Relaxed surfaces of Sn3Be19Ge20P38 (P2)

Miller indices refer to the conventional cell with roughly a = 11.7 Å, b = 10.5 Å, c = 11.7 Å, beta = 90.0°. A slab's termination, or an adsorbate's site, needn't be the most stable one. Unless it was free, the lattice is the bulk crystal's, which may come from another functional.

A (11-1) slab (38 Be, 40 Ge, 76 P and 6 Sn atoms), relaxed in r2SCAN with the first 57 atoms held:
160
Lattice="15.7528 0 0 7.0167 14.0985 0 0 0 27.2773" pbc="T T F"
P 10.189 0.322 11.389
Ge 7.902 6.899 11.564
P 5.629 7.407 11.586
Be 19.291 13.859 11.673
P 17.97 6.153 11.818
P 13.538 13.361 11.782
Be 4.343 5.677 11.948
P 14.589 5.019 12.019
Ge 15.769 12.665 12.008
Be 16.654 4.445 12.303
Ge 12.309 11.422 12.284
P 10.068 12.035 12.284
P 10.926 3.957 12.417
P 6.602 10.714 12.536
Be 8.766 10.307 12.625
P 7.457 2.441 12.656
Ge 13.172 3.282 12.66
P 18.933 9.719 12.666
Ge 9.764 2.01 12.917
Be 5.259 9.078 12.943
P 4.05 1.379 13.133
P 15.325 8.63 13.073
Sn 0.649 0.281 13.265
Be 6.134 0.815 13.265
Ge 17.529 7.958 13.254
Ge 14.122 6.697 13.572
Be 9.9 13.71 13.626
P 8.511 6.208 13.742
Sn 11.663 7.349 13.652
P 19.639 13.258 13.743
P 4.592 5.026 14.017
Be 10.463 5.337 13.98
Ge 21.833 12.511 13.963
Sn 6.969 4.319 14.213
Ge 18.369 11.377 14.227
P 16.102 11.98 14.207
P 16.989 3.907 14.424
P 12.765 10.695 14.478
Ge 3.405 3.087 14.612
Be 14.895 10.192 14.569
P 9.295 9.714 14.665
P 13.446 2.592 14.87
Ge 15.708 2.026 14.982
P 5.662 8.535 15.031
P 10.116 1.242 15.102
Be 11.348 9.207 15.073
Be 12.273 0.782 15.209
P 6.648 0.2 15.299
Ge 7.921 7.936 15.265
P 17.829 7.279 15.485
Be 15.75 13.69 15.533
Ge 4.318 6.716 15.643
P 14.559 5.88 15.725
P 10.075 13.208 15.698
Be 16.685 5.458 15.92
Ge 12.287 12.489 15.893
P 11.031 4.819 15.976
P 1.378 1.945 7.055
Sn 6.006 0.664 7.212
P 12.614 9.103 7.162
P 13.406 0.689 7.424
P 9.096 7.766 7.486
Sn 7.097 13.811 7.482
P 16.992 13.36 7.688
P 5.764 6.412 7.99
Be 2.903 1.159 8.055
P 17.991 5.388 8.056
Ge 11.218 7.492 8.077
Ge 14.699 9.118 8.074
P 13.47 12.418 8.3
Be 7.833 6.339 8.403
P 10.032 11.104 8.425
Ge 19.112 13.203 8.417
P 14.4 4.201 8.463
Ge 15.627 11.635 8.554
Ge 16.63 3.594 8.668
Be 4.253 5.136 8.695
P 6.578 10 8.683
Be 12.13 10.708 8.659
Be 8.693 9.45 8.911
P 10.849 2.809 8.986
Ge 13.078 2.387 9.058
P 18.783 8.918 9.098
P 7.543 1.465 9.176
Be 9.703 1.006 9.326
Ge 5.235 8.198 9.337
P 4.051 0.424 9.588
Ge 17.585 7.034 9.647
P 15.276 7.536 9.642
P 11.891 6.192 9.836
Be 13.255 13.946 9.808
Be 14.033 5.726 9.973
P 8.472 5.15 10.08
Ge 9.685 12.604 10.056
P 7.467 13.41 10.064
Be 10.541 4.49 10.296
Ge 6.146 11.481 10.378
P 19.636 12.129 10.363
Ge 7.033 3.337 10.47
P 4.794 4.061 10.472
P 12.8 9.856 10.648
P 16.244 10.854 10.647
Be 18.386 10.355 10.661
P 17.003 2.8 10.909
Be 15.687 1.15 10.962
Ge 3.494 2.209 11.024
P 9.128 8.827 11.015
Be 14.876 9.198 11.04
P 13.618 1.449 11.248
Ge 11.35 8.078 11.185
Ge 8.683 11.381 16.135
Be 13.143 4.25 16.215
P 6.413 11.912 16.174
P 18.879 10.534 16.346
Be 5.254 10.077 16.514
Ge 9.708 3.001 16.559
P 7.456 3.702 16.578
P 15.391 9.574 16.589
P 3.851 2.417 16.82
Ge 6.117 1.795 16.902
Be 17.448 8.93 16.864
P 11.815 8.412 17.038
P 16.228 1.239 17.1
Ge 14.083 7.738 17.107
P 12.776 0.182 17.215
Be 2.578 0.655 17.215
Be 21.889 13.69 17.446
P 8.261 7.111 17.479
Ge 10.562 6.5 17.592
Ge 18.57 12.384 17.699
P 16.268 12.869 17.695
Be 3.438 4.3 17.751
Be 6.975 5.382 17.772
P 4.88 5.849 17.75
P 17.129 4.632 17.981
Be 11.351 10.204 18.04
P 12.731 11.814 18.091
P 13.518 3.543 18.288
P 9.235 10.526 18.307
Be 7.746 9.006 18.379
Ge 15.004 10.949 18.545
Be 8.689 0.535 18.623
P 5.678 9.34 18.589
P 9.929 2.31 18.795
Ge 15.821 2.78 18.936
Ge 16.599 6.643 18.91
P 6.673 1.116 19.043
Be 11.448 3.91 18.981
P 17.936 8.405 18.99
Be 12.098 13.648 18.999
Ge 12.426 1.494 19.202
Be 13.111 5.457 19.206
Ge 20.707 11.438 19.155
Ge 8.672 12.589 19.243
P 14.412 7.121 19.341
P 3.084 0.183 19.375
Ge 4.342 7.487 19.475
P 22.226 13.118 19.621
P 11.053 5.791 19.703
Sn 7.755 3.519 19.882

A (11-1) slab (38 Be, 40 Ge, 76 P and 6 Sn atoms), relaxed in r2SCAN with the first 64 atoms held:
160
Lattice="15.7528 0 0 7.0167 14.0985 0 0 0 27.9372" pbc="T T F"
P 13.448 12.344 11.439
P 14.4 4.188 11.6
Be 4.333 4.86 11.641
Ge 15.709 11.777 11.551
P 10.117 10.993 11.671
Ge 16.659 3.589 11.833
Be 12.275 10.534 11.778
P 6.65 9.952 11.867
P 10.814 2.932 12.053
Be 8.734 9.343 12.102
Ge 13.056 2.369 12.211
P 7.543 1.533 12.293
P 18.813 8.861 12.266
P 4.016 0.472 12.545
Be 9.669 1.111 12.488
Ge 5.272 8.142 12.461
P 15.179 7.513 12.747
Ge 17.45 7.008 12.772
Be 13.141 14.006 12.785
P 11.852 6.245 12.922
Be 13.999 5.736 13.123
P 7.456 13.436 13.134
P 8.42 5.171 13.158
Ge 9.732 12.753 13.177
Be 10.512 4.598 13.424
P 19.617 12.192 13.38
Ge 6.103 11.529 13.491
Ge 7.01 3.366 13.623
P 4.773 4.089 13.625
Be 18.377 10.415 13.748
P 16.232 10.913 13.652
P 12.815 9.823 13.751
P 16.997 2.787 13.985
Ge 3.5 2.169 14.073
P 9.154 8.8 14.144
Be 14.885 9.218 14.073
Be 15.695 1.11 14.246
P 13.59 1.473 14.286
Ge 11.383 8.061 14.301
P 10.189 0.322 14.469
Ge 7.902 6.899 14.644
P 5.629 7.407 14.666
Be 19.291 13.859 14.753
P 17.97 6.153 14.898
P 13.538 13.361 14.862
Be 4.343 5.677 15.028
P 14.589 5.019 15.099
Ge 15.769 12.665 15.088
Be 16.654 4.445 15.383
Ge 12.309 11.422 15.364
P 10.068 12.035 15.364
P 10.926 3.957 15.497
P 6.602 10.714 15.616
P 7.457 2.441 15.736
Ge 13.172 3.282 15.74
P 18.933 9.719 15.746
Be 8.766 10.307 15.705
Ge 9.764 2.01 15.997
Be 5.259 9.078 16.023
P 4.05 1.379 16.213
P 15.325 8.63 16.153
Sn 0.649 0.281 16.345
Be 6.134 0.815 16.345
Ge 17.529 7.958 16.334
P 8.999 6.676 6.896
P 5.69 5.611 7.186
P 17.764 4.582 7.4
P 10.032 10.116 7.848
P 14.252 3.1 7.923
Be 7.704 5.284 7.88
Be 10.575 5.952 7.855
Ge 4.17 4.133 8.026
P 10.878 1.868 8.298
P 6.449 9.089 8.302
Ge 16.411 3.055 8.416
P 7.537 0.712 8.498
Ge 8.635 8.32 8.502
Be 12.918 1.725 8.839
P 18.748 7.738 8.849
Ge 5.235 7.208 8.851
Be 11.638 9.469 8.855
P 10.794 13.646 8.868
P 7.32 12.203 9.001
Be 17.456 6.039 9.121
P 15.375 6.348 9.138
Be 9.542 0.493 9.243
P 11.928 5.358 9.279
Sn 16.451 10.435 9.261
Be 14.045 4.726 9.42
P 19.395 11.186 9.496
Ge 9.572 11.727 9.488
Ge 12.969 13.499 9.519
P 8.329 4.308 9.685
Ge 10.518 3.532 9.795
Be 6.085 10.548 9.828
Ge 7.136 2.378 10.113
Sn 4.646 2.926 10.181
Be 18.958 9.267 10.225
P 1.469 1.853 10.299
Ge 15.125 8.19 10.446
P 12.792 8.878 10.406
Be 3.431 0.927 10.511
P 13.343 0.62 10.617
P 9.086 7.659 10.745
Sn 6.985 13.959 10.671
Ge 11.345 7.044 10.819
P 5.74 6.36 11.044
P 16.992 13.655 11.094
P 18.033 5.384 11.218
Be 7.88 5.877 11.166
Ge 19.138 12.756 11.153
Ge 14.116 6.704 16.633
P 8.472 6.179 16.816
Sn 11.646 7.394 16.765
P 19.624 13.196 16.799
Be 10.007 13.668 16.757
P 4.665 5.007 16.965
Ge 21.816 12.492 17.043
Be 10.454 5.322 17.103
P 16.073 11.933 17.293
Sn 7.007 4.241 17.439
Ge 18.358 11.332 17.407
P 17.007 3.785 17.459
P 12.726 10.712 17.571
Ge 3.494 3.167 17.73
Be 14.865 10.159 17.701
P 9.291 9.673 17.778
Be 12.188 0.847 17.882
P 13.579 2.491 17.921
P 5.625 8.463 18.133
P 10.114 1.218 18.189
Be 15.618 13.799 18.202
Ge 7.864 7.892 18.347
Be 11.349 9.237 18.258
P 6.559 0.336 18.443
Ge 15.863 1.911 18.405
Be 16.625 5.545 18.521
P 17.872 7.235 18.574
Ge 12.13 12.662 18.612
Ge 4.367 6.557 18.669
Be 13.059 4.337 18.804
Ge 8.499 11.582 18.766
P 14.565 5.842 18.865
P 9.98 13.343 18.954
P 10.995 4.557 19.088
Be 20.814 10.227 19.162
P 6.326 11.953 19.333
Be 17.387 9.125 19.443
P 18.79 10.704 19.551
P 7.661 3.428 19.742
Ge 13.981 7.926 19.708
P 15.349 9.652 19.827
Ge 10.495 6.604 19.913
P 4.11 3.209 20.026
Ge 9.885 2.662 20.111
Be 7.055 5.334 20.304
P 11.821 8.418 20.333
Ge 6.091 1.751 20.413
P 4.928 5.263 20.492
P 8.306 7.081 20.47

A (111) slab (38 Be, 40 Ge, 76 P and 6 Sn atoms), relaxed in r2SCAN with the first 59 atoms held:
160
Lattice="15.7528 0 0 -7.0138 14.0999 0 0 0 27.209" pbc="T T F"
Be 8.771 5.328 11.423
P 5.781 10.076 11.413
Ge -2.714 12.441 11.414
P 8.18 7.429 11.518
P 3.964 0.636 11.589
Ge 11.416 2.683 11.726
Sn 0.047 9.723 11.712
P 10.917 4.948 11.816
P -0.438 12.139 12.029
Ge 14.015 0.14 12.065
Be 2.674 7.111 12.099
P 13.683 2.434 12.275
P 2.424 9.271 12.29
Be 9.63 11.599 12.421
Ge 5.32 4.517 12.463
P 4.799 6.808 12.488
Be -3.447 9.118 12.564
P -6.519 13.764 12.621
Ge 7.952 2.005 12.672
P 7.591 4.3 12.92
P -4.014 11.16 12.85
Be 3.48 13.473 13.04
Ge -0.885 6.287 13.08
P 10.146 1.514 13.278
P -1.494 8.564 13.277
Ge 1.745 3.795 13.392
Be 6.085 10.863 13.419
P 5.565 12.995 13.449
P 1.388 6.113 13.558
Be 4.132 1.233 13.651
Ge 8.648 8.22 13.664
P 8.211 10.521 13.734
P 3.957 3.339 13.981
Ge 11.387 5.526 14.022
Sn 6.366 0.644 14.13
Be 0.06 12.487 14.092
Sn 11.106 8.043 14.296
Be 14.035 3.003 14.364
P 2.165 12.384 14.442
Ge 2.699 10.125 14.474
Be 0.881 0.439 14.623
P -2.137 5.098 14.644
Ge 5.24 7.442 14.706
P 0.367 2.553 14.835
P 4.94 9.763 14.934
Be 7.885 4.871 15.003
Ge -3.499 11.921 15.004
P 2.965 0.101 15.094
Be 10.495 2.247 15.339
P 7.445 7.018 15.258
P 9.955 4.342 15.438
Ge -0.904 9.308 15.457
P -1.242 11.603 15.541
Be 1.757 6.726 15.622
Ge 5.99 13.759 15.594
P 12.652 1.972 15.722
P 1.355 8.863 15.92
Ge 8.745 11.046 15.936
P 8.297 13.353 15.892
Sn 2.47 4.027 7.118
Sn 5.134 10.905 7.25
P 4.253 13.321 7.285
Ge 9.956 5.813 7.445
P -1.516 5.957 7.554
Ge -0.132 4.058 7.68
Be 2.372 12.847 7.682
Ge 12.187 3.002 7.834
Ge 2.824 1.535 7.878
P 9.358 8.14 7.867
P 5.01 0.979 7.969
Ge 3.32 7.415 8.132
Be 7.379 7.905 8.168
P 0.446 12.355 8.329
Be -1.667 13.057 8.338
P 12.262 5.35 8.522
Be 1.04 10.327 8.631
P 3.102 9.777 8.652
P 14.348 2.581 8.813
Ge -2.852 9.29 8.767
P 1.268 0.058 8.898
Be 14.983 0.609 8.952
P 5.635 7.241 9.032
P -3.059 11.674 9.227
P 8.568 4.614 9.268
Ge 6.351 5.087 9.267
Be -5.14 12.149 9.28
P -0.486 9.013 9.354
Be 4.391 13.878 9.389
Be 8.916 2.537 9.549
Ge -0.116 6.692 9.465
P 10.927 1.913 9.584
Ge 6.901 11.209 9.646
Be 2.663 4.286 9.868
P 6.5 13.525 9.911
P 2.187 6.393 10.021
Be 5.257 1.608 10.059
Ge 9.639 8.65 10.124
P 4.77 3.747 10.279
P 9.205 10.954 10.324
P 7.411 1.374 10.449
Ge 0.965 13.205 10.444
Be 12.276 6.071 10.553
P -3.883 8.22 10.693
Be -0.868 3.45 10.796
Ge 3.62 10.571 10.775
P -1.438 5.566 10.997
P 3.199 12.866 10.98
Ge 1.714 0.887 11.074
Be 6.104 7.918 11.146
P 1.294 3.188 11.155
Be 4.39 4.138 15.975
P 3.829 6.252 16.11
Ge 7.022 1.645 16.405
P 6.526 3.902 16.417
Be -4.307 8.709 16.621
P -4.747 10.781 16.606
Be -1.838 5.86 16.65
P -2.317 7.994 16.728
Ge 2.517 12.955 16.732
P 9.282 1.205 16.861
P 0.321 5.658 16.934
Ge 0.862 3.384 16.965
Be 5.204 10.37 17.013
P 4.796 12.503 17.156
Ge 3.469 0.753 17.297
Be 7.837 7.768 17.286
P 3.127 3.076 17.431
P 7.325 9.875 17.386
Ge 10.537 5.131 17.577
P 10.017 7.445 17.566
Be -0.753 12.29 17.691
P 5.722 0.349 17.891
Ge 13.073 2.656 17.942
Be 1.705 9.679 17.99
P 12.749 4.931 18.21
P 3.82 9.308 18.231
P 1.232 11.787 18.192
Sn 0.057 0.036 18.327
Ge 4.453 7.109 18.255
Ge 7.017 4.57 18.63
P -2.311 11.178 18.604
Be -4.37 11.689 18.621
Be 9.953 2.162 18.653
P -0.447 2.476 18.673
Ge 1.135 6.612 18.848
Ge -1.919 8.965 18.808
P 6.683 6.863 18.864
Be 5.549 13.512 18.873
P -4.608 13.779 19.03
Be 3.816 4.044 19.2
P 9.249 4.102 19.217
Ge 8.232 10.929 19.211
P 11.78 1.329 19.31
Be 5.687 1.822 19.304
Ge 11.155 8.381 19.393
P 0.31 8.569 19.592
P 3.094 5.968 19.824
P 7.311 12.884 19.953
P 10.255 10.457 20.084
P 5.628 3.572 20.226

A (011) slab (38 Be, 40 Ge, 76 P and 6 Sn atoms), relaxed in r2SCAN with the first 73 atoms held:
160
Lattice="11.7256 0 0 -0.002 15.7528 0 0 0 29.8259" pbc="T T F"
Ge 6.977 10.46 11.375
Ge 1.199 2.697 11.555
P 1.755 4.939 11.736
P 7.487 12.701 11.715
Ge 8.165 7 11.836
Ge 2.423 14.847 11.918
P 8.869 9.232 12.034
P 3.052 1.354 12.057
Be 9.344 3.478 12.221
P 9.968 5.563 12.296
P 4.235 13.473 12.407
Be 10.749 0.058 12.549
Be 3.587 11.42 12.464
Be 4.686 7.874 12.592
P 11.028 2.163 12.783
P 5.155 10.004 12.796
Ge 5.862 4.4 12.966
Ge -0.002 12.253 12.993
P 6.374 6.667 13.285
Ge 1.244 8.743 13.282
P 0.561 14.509 13.263
Ge 6.952 0.936 13.376
P 7.695 3.13 13.608
P 1.844 10.98 13.686
Be 2.379 5.242 13.801
Be 8.135 12.869 13.762
Sn 8.891 15.104 13.833
P 3.003 7.333 13.899
Be 9.336 9.619 14.13
Be 3.494 1.754 14.183
P 4.028 3.901 14.299
P 9.878 11.702 14.333
Ge 10.524 5.989 14.504
P 11.027 8.295 14.526
Ge 4.744 14.057 14.598
P 5.18 0.575 14.857
Ge -0.001 2.581 14.996
Ge 5.861 10.481 14.969
P 0.695 4.827 15.169
P 6.567 12.694 15.206
Be 7.06 7.019 15.337
Be 1.163 14.852 15.346
P 1.8 1.164 15.428
P 7.696 9.104 15.48
Be 8.23 3.479 15.729
Be 2.385 11.41 15.735
P 8.672 5.637 15.895
P 2.853 13.536 15.891
Ge 3.616 7.851 16.094
Ge 9.391 0.045 16.23
P 4.026 10.124 16.394
P 9.924 2.306 16.452
Ge 4.772 4.371 16.454
Ge 10.478 12.348 16.512
P 5.474 6.6 16.734
P 11.263 14.517 16.811
Be 5.862 0.869 16.907
Sn -0.002 8.784 16.864
P 6.544 2.939 16.975
P 0.695 11.16 17.094
Be 0.975 5.29 17.236
Be 7.036 13.13 17.301
P 1.831 7.242 17.522
P 7.504 15.275 17.498
Ge 2.333 1.631 17.652
Ge 8.106 9.651 17.706
P 8.718 11.89 17.982
Sn 2.831 4.09 18.08
Ge 9.299 6.022 18.125
Ge 3.557 13.977 18.087
P 4.218 0.429 18.31
P 9.891 8.298 18.468
Be 4.662 10.494 18.451
P 5.538 4.237 7.54
P 2.006 7.992 7.525
P 7.667 0.647 7.623
Ge 5.744 1.975 7.772
P 1.364 11.635 7.815
Ge 9.424 6.881 7.923
Ge 0.382 9.601 7.865
Be 1.397 6.053 7.996
P 8.899 12.87 8.033
Be 7.279 14.295 8.037
Ge 3.373 14.63 7.956
P 3.29 4.543 8.118
Ge 10.422 3.501 8.347
Be 8.556 10.82 8.364
Sn 11.601 15.712 8.443
Be 2.455 2.652 8.516
P 9.976 9.215 8.519
P 3.853 1.131 8.629
Ge 5.014 11.515 8.847
P 5.429 13.716 8.87
P 11.273 5.669 8.959
P 6.681 9.945 9.073
P 0.557 2.33 9.33
Be 6.948 4.423 9.521
Be 6.074 7.912 9.457
Be 0.732 12.592 9.529
P 7.641 6.518 9.601
P 1.771 14.389 9.738
Ge 2.401 8.481 9.77
Ge 8.166 0.994 9.903
Sn 2.78 11.029 9.962
P 8.726 3.231 10.11
Ge 9.275 13.168 10.262
Ge 3.616 5.138 10.351
P 4.289 7.377 10.507
P 10.009 15.396 10.53
Be 10.574 9.593 10.648
Be 4.659 1.69 10.657
P 5.387 3.777 10.831
P 11.075 11.724 10.841
Be 11.711 6.063 11.039
Be 5.882 14.003 11.089
P 6.287 0.402 11.193
P 0.49 8.181 11.156
Be 10.509 2.663 18.494
P 11.149 4.763 18.646
P 5.345 12.593 18.565
Be 5.791 7.032 18.802
Be 11.378 15.13 18.867
P 0.46 1.339 19.066
P 6.36 9.091 19.137
Ge 6.819 3.431 19.186
P 7.389 5.688 19.435
Ge 0.958 11.374 19.44
Ge 8.007 0.025 19.735
P 2.876 10.085 19.721
Ge 2.216 7.884 19.789
P 1.999 13.488 19.78
P 8.733 2.247 19.858
P 4.698 3.145 20.097
Be 9.332 12.258 20.083
P 9.869 14.38 20.22
P 4.156 6.69 20.27
Be 10.8 8.924 20.327
Be 4.445 0.993 20.377
Be 3.51 4.697 20.705
Ge 5.591 13.505 20.727
P 10.93 10.977 20.839
Ge 11.634 5.355 20.903
Be 8.555 5.669 21.13
P 0.469 7.599 21.233
P 6.184 15.684 21.182
Ge 1.237 1.963 21.279
Sn 8 8.391 21.269
P 3.33 12.971 21.529
Be 9.676 2.836 21.646
Be 3.477 10.848 21.552
P 7.498 12.438 21.576
P 1.731 4.19 21.673
Be 1.964 14.661 21.738
Ge 5.362 7.918 21.822
Ge 11.383 15.154 21.804
P 2.981 0.675 21.932
Ge 6.734 10.495 22.19
P 9.895 4.851 22.357
P 11.047 1.504 22.56
P 4.672 9.812 22.931

A (102) slab (38 Be, 40 Ge, 76 P and 6 Sn atoms), relaxed in r2SCAN with the first 59 atoms held:
160
Lattice="10.5124 0 0 0 26.224 0 0 0 24.6226" pbc="T T F"
P 3.941 4.921 10.495
P 1.31 18.185 10.49
P 9.028 5.013 10.611
Ge 5.291 19.973 10.576
Be 7.85 6.848 10.723
Be 0.014 19.962 10.703
Ge 2.714 6.875 10.751
P 1.279 21.735 10.845
P 3.995 8.808 10.938
P 9.199 8.546 10.994
P 6.584 21.863 11.011
Be 2.623 10.494 11.202
Ge 7.899 10.494 11.202
Be 5.245 23.606 11.202
Ge 10.466 23.606 11.202
P 9.199 12.442 11.41
P 6.584 25.349 11.393
P 3.995 12.18 11.466
P 1.279 25.477 11.559
Be 0.014 1.026 11.701
Ge 2.714 14.112 11.653
Be 7.85 14.14 11.681
Ge 5.291 1.014 11.828
P 9.028 15.975 11.793
P 1.31 2.802 11.914
P 3.941 16.067 11.909
P 6.578 2.944 12.16
Be 5.263 4.724 12.237
Be 2.54 17.664 12.157
Ge 7.803 17.934 12.218
Ge 0.039 4.687 12.386
P 6.547 6.511 12.441
P 9.203 19.794 12.434
P 1.309 6.642 12.619
Sn 3.969 19.472 12.691
Be 10.484 8.378 12.752
Be 7.869 21.508 12.767
Ge 2.571 21.6 12.777
Ge 5.237 8.415 12.862
P 1.292 10.074 12.908
P 3.914 23.506 12.926
P 6.599 10.317 13.133
Be 5.407 12.093 13.089
P 9.19 23.213 13.131
Ge 10.492 11.961 13.287
Ge 7.889 25.137 13.29
Be 2.625 25.206 13.297
P 9.19 0.867 13.414
P 6.611 13.87 13.433
P 1.45 13.781 13.639
P 3.947 0.672 13.706
Ge 2.68 2.625 13.825
Be 7.943 2.625 13.825
Ge 5.245 15.737 13.825
Sn 10.444 15.737 13.825
P 3.947 4.579 13.945
P 1.45 17.694 14.011
P 9.19 4.383 14.236
P 6.611 17.605 14.217
P 6.942 22.678 7.031
Sn 3.512 8.312 7.207
P 1.437 22.277 7.241
P 8.481 8.665 7.607
P 3.917 12.869 7.631
P 1.272 25.708 7.61
P 9.259 12.568 7.707
Ge 0.771 20.207 7.719
Be 5.963 2.002 7.887
Ge 2.833 10.783 7.856
Be 0.211 23.876 7.944
Be 8.089 10.777 8.031
Ge 5.501 24.057 7.967
P 6.988 3.747 8.12
P 9.26 16.442 8.09
P 3.936 16.48 8.116
P 1.491 3.268 8.165
Sn 10.2 5.217 8.161
P 6.226 26.217 8.19
Ge 5.387 5.552 8.377
Ge 8.196 14.39 8.431
Be 2.905 14.651 8.408
Ge 0.32 1.395 8.46
Ge 2.699 18.364 8.641
P 1.517 7.204 8.74
P 3.977 20.278 8.736
P 6.872 7.543 8.917
Be 8.212 18.13 8.924
P 9.231 20.018 8.879
Ge 7.858 21.995 9.05
Ge 10.386 8.886 9.066
Be 2.612 21.91 9.076
Be 5.296 8.958 9.26
P 6.461 10.724 9.33
P 9.122 23.938 9.315
Sn 4.169 1.409 9.473
P 1.185 10.82 9.497
Ge 5.196 12.635 9.525
P 3.86 23.617 9.496
Be 10.457 12.583 9.602
Ge 2.568 25.563 9.564
Be 7.826 25.692 9.669
P 1.292 14.308 9.786
P 6.467 14.537 9.945
P 9.136 1.167 9.987
Ge 0.049 16.286 10.008
Be 5.116 16.321 10.012
Be 2.386 3.473 10.116
Ge 7.825 3.108 10.189
P 6.532 18.019 10.247
Ge 10.511 19.484 14.331
Be 2.592 6.252 14.384
Ge 7.871 6.32 14.357
P 9.172 8.255 14.495
P 6.647 21.251 14.531
Be 5.708 19.402 14.734
P 1.191 21.467 14.669
P 3.95 7.927 14.762
Ge 5.244 23.11 14.823
Ge 2.461 9.715 14.911
Be 10.391 23.119 14.941
Be 7.949 10.01 14.954
P 1.255 24.835 15.005
Sn 3.939 11.78 15.174
P 6.553 24.999 15.22
Ge 10.464 0.515 15.347
P 9.31 11.777 15.318
Be 2.556 14.085 15.402
Be 5.232 0.494 15.453
Ge 7.842 13.697 15.473
P 3.867 19.366 15.497
P 6.541 2.235 15.638
Ge 5.435 4.245 15.646
Be 8.245 17.37 15.562
P 1.264 2.476 15.69
Be 0.216 4.4 15.686
P 3.928 15.654 15.701
Be 2.891 21.187 15.84
P 9.199 15.525 16.004
Ge 0.277 7.819 16.064
Be 5.653 7.903 16.083
Ge 8.351 21.23 16.072
Ge 2.495 17.547 16.195
P 1.458 5.938 16.322
P 6.671 6.031 16.336
P 9.315 19.127 16.297
Be 0.688 11.583 16.502
Be 8.194 24.709 16.52
Ge 2.939 24.728 16.551
Be 2.675 1.502 16.792
Ge 5.843 11.125 16.761
P 4.009 22.722 16.78
P 7.043 9.298 16.89
P 1.351 9.603 16.948
Be 4.395 13.968 16.89
P 9.354 22.991 16.944
Ge 8.448 2.496 16.96
P 2.449 12.865 17.048
P 9.195 0.26 17.221
P 6.416 13.289 17.329
P 4.076 0.223 17.424
